Relaxed structures from a DFT study of a free-standing 0.91 nm thick (010) film of TiSi (Pnma); 5 atomic layers

They can include metastable forms, forms that only their symmetry keeps from distorting, and reference structures, such as a clean host or a free molecule. Many lattices were held, and may come from another functional.

A film (10 Si and 10 Ti atoms), relaxed in PBEsol:
20
Lattice="4.9922 0 0 0 6.5106 0 0 0 22.3" pbc="T T F"
Si 3.066 0.254 7.443
Si 4.423 3.51 7.443
Ti 0.582 1.138 7.716
Ti 1.914 4.393 7.716
Ti 3.104 2.117 9.297
Ti 4.385 5.372 9.297
Si 0.699 2.981 9.367
Si 1.797 6.237 9.367
Si 3.259 0.308 11.15
Ti 0.662 1.165 11.15
Si 4.229 3.563 11.15
Ti 1.834 4.42 11.15
Si 0.699 2.981 12.933
Si 1.797 6.237 12.933
Ti 3.104 2.117 13.003
Ti 4.385 5.372 13.003
Ti 0.582 1.138 14.584
Ti 1.914 4.393 14.584
Si 3.066 0.254 14.857
Si 4.423 3.51 14.857

A film (10 Si and 10 Ti atoms), relaxed in r2SCAN:
20
Lattice="4.9922 0 0 0 6.5106 0 0 0 22.3" pbc="T T F"
Si 3.045 0.258 7.414
Si 4.443 3.513 7.414
Ti 0.565 1.137 7.691
Ti 1.931 4.392 7.691
Ti 3.107 2.112 9.281
Ti 4.381 5.368 9.281
Si 0.7 2.985 9.355
Si 1.796 6.24 9.355
Si 3.245 0.302 11.15
Ti 0.658 1.167 11.15
Si 4.244 3.557 11.15
Ti 1.838 4.422 11.15
Si 0.7 2.985 12.945
Si 1.796 6.24 12.945
Ti 3.107 2.112 13.019
Ti 4.381 5.368 13.019
Ti 0.565 1.137 14.609
Ti 1.931 4.392 14.609
Si 3.045 0.258 14.886
Si 4.443 3.513 14.886
